Relaxed surfaces of LuGeSe3 (P21/c)

Miller indices refer to the conventional cell with roughly a = 13.9 Å, b = 3.9 Å, c = 8.1 Å, beta = 85.0°. A slab's termination, or an adsorbate's site, needn't be the most stable one. Unless it was free, the lattice is the bulk crystal's, which may come from another functional.

A (101) slab (8 Ge, 8 Lu and 24 Se atoms), relaxed in r2SCAN+D4 with the first 17 atoms held:
40
Lattice="3.9348 0 0 0 15.0162 0 0 0 29.9552" pbc="T T F"
Se 2.926 4.028 11.981
Se 2.948 13.099 12.377
Se 3.194 7.56 12.614
Ge 2.937 1.926 13.501
Lu 1.095 5.564 13.567
Lu 3.062 10.533 13.589
Ge 0.97 14.171 13.656
Se 1.227 8.538 14.543
Se 0.98 2.999 14.779
Se 0.959 12.07 15.176
Se 2.976 5.816 15.759
Se 2.954 14.888 16.155
Se 2.708 9.349 16.391
Ge 2.965 3.715 17.278
Lu 0.873 7.353 17.345
Ge 0.998 0.944 17.434
Lu 2.84 12.322 17.367
Se 0.854 9.062 7.69
Se 1.751 6.865 7.864
Se 2.901 3.449 8.084
Se 3.038 11.588 8.66
Ge 2.898 1.013 8.798
Lu 2.837 8.821 9.716
Lu 0.93 3.785 9.915
Se 0.791 6.688 10.125
Ge 1.068 12.363 10.07
Se 0.936 1.125 10.493
Se 1.031 10.271 11.464
Se 0.835 10.492 18.276
Se 0.977 4.778 18.572
Se 0.926 13.747 18.903
Se 2.878 7.715 19.447
Se 2.903 1.584 20.189
Lu 0.943 9.427 20.833
Lu 2.899 13.954 21.073
Ge 2.878 6.03 21.387
Se 2.914 11.158 21.507
Ge 0.937 1.915 21.834
Se 0.915 7.257 22.548
Se 0.933 14.603 22.806

A (101) slab (8 Ge, 8 Lu and 24 Se atoms), relaxed in r2SCAN+D4 with the first 16 atoms held:
40
Lattice="3.9348 0 0 0 15.0162 0 0 0 29.7687" pbc="T T F"
Se 3.194 3.983 12.031
Ge 2.937 13.365 12.918
Lu 1.095 1.987 12.984
Lu 3.062 6.956 13.006
Ge 0.97 10.594 13.073
Se 1.227 4.96 13.96
Se 0.98 14.437 14.196
Se 0.959 8.493 14.593
Se 2.976 2.239 15.176
Se 2.954 11.31 15.572
Se 2.708 5.771 15.808
Ge 2.965 0.138 16.695
Lu 0.873 3.776 16.762
Lu 2.84 8.745 16.784
Ge 0.998 12.383 16.851
Se 0.741 6.749 17.738
Se 1.079 4.501 7.437
Se 2.994 14.549 7.545
Se 3.057 7.59 7.943
Ge 2.991 12.207 8.524
Ge 1.092 8.617 9.214
Lu 1.027 0.091 9.302
Se 1.122 3.001 9.28
Lu 3.057 5.109 9.351
Se 1.023 12.539 10.183
Se 1.084 6.683 10.88
Se 2.999 0.57 11.409
Se 2.965 9.541 11.786
Se 0.97 1.191 17.983
Se 0.936 10.162 18.36
Se 2.851 4.049 18.889
Se 2.912 13.209 19.586
Lu 0.878 5.623 20.417
Se 2.813 7.73 20.488
Lu 2.908 10.641 20.466
Ge 2.842 2.114 20.555
Ge 0.944 13.541 21.245
Se 0.878 3.142 21.826
Se 0.941 11.199 22.224
Se 2.856 6.231 22.332

A (100) slab (4 Ge, 4 Lu and 12 Se atoms), relaxed in r2SCAN+D4:
20
Lattice="3.9348 0 0 0 8.3599 0 0 0 26.2407" pbc="T T F"
Ge 0.999 2.56 7.679
Ge 0.968 6.74 7.679
Se 2.955 0.917 8.048
Se 2.947 5.097 8.048
Se 1.007 3.012 10.184
Se 0.96 7.192 10.184
Lu 2.843 0.922 10.871
Lu 3.059 5.102 10.871
Se 0.74 0.926 13.09
Se 1.228 5.106 13.09
Se 3.195 2.943 13.151
Se 2.707 7.123 13.151
Lu 1.091 2.946 15.37
Lu 0.876 7.126 15.37
Se 2.928 0.857 16.057
Se 2.975 5.037 16.057
Se 0.979 2.952 18.193
Se 0.988 7.132 18.193
Ge 2.936 1.309 18.562
Ge 2.967 5.488 18.562

A (102) slab (12 Ge, 12 Lu and 36 Se atoms), relaxed in r2SCAN+D4 with the first 20 atoms held:
60
Lattice="3.9348 0 0 0 27.5129 0 0 0 27.0003" pbc="T T F"
Ge 2.965 9.597 11.744
Ge 2.937 23.353 11.744
Se 1.009 4.451 12.017
Se 0.959 18.208 12.017
Se 3.194 1.501 12.438
Se 2.708 15.257 12.438
Lu 0.873 13.076 12.807
Lu 1.095 26.833 12.807
Se 0.987 10.276 13.268
Se 0.98 24.033 13.268
Se 2.948 6.892 13.732
Se 2.954 20.648 13.732
Lu 3.062 4.092 14.193
Lu 2.84 17.848 14.193
Se 1.227 1.911 14.562
Se 0.741 15.667 14.562
Se 2.926 12.717 14.984
Se 2.976 26.473 14.984
Ge 0.97 7.572 15.256
Ge 0.998 21.328 15.256
Se 2.911 12.468 6.94
Se 2.991 26.224 6.94
Ge 2.914 9.934 7.04
Ge 2.988 23.691 7.04
Se 1.019 3.231 8.128
Se 0.949 16.988 8.128
Se 0.947 9.635 8.714
Se 1.02 23.392 8.714
Lu 0.943 12.338 8.779
Lu 1.025 26.095 8.779
Se 2.987 6.125 9.398
Se 2.916 19.882 9.398
Se 1.046 1.389 9.635
Se 0.921 15.146 9.635
Lu 2.988 3.4 10.159
Lu 2.914 17.156 10.159
Ge 1.021 6.79 10.888
Se 2.904 12.154 10.905
Ge 0.947 20.546 10.888
Se 2.999 25.911 10.905
Se 1.031 5.014 16.096
Ge 2.914 10.378 16.112
Se 0.936 18.77 16.096
Ge 2.988 24.135 16.112
Lu 1.021 0.012 16.842
Lu 0.947 13.768 16.842
Se 3.014 2.023 17.365
Se 2.888 15.779 17.365
Se 0.948 11.043 17.602
Se 1.019 24.799 17.602
Lu 2.992 4.83 18.222
Lu 2.91 18.586 18.222
Se 2.988 7.533 18.286
Se 2.915 21.29 18.286
Se 2.986 0.18 18.873
Se 2.916 13.937 18.873
Ge 1.02 7.234 19.96
Ge 0.947 20.99 19.96
Se 1.024 4.701 20.06
Se 0.944 18.457 20.06
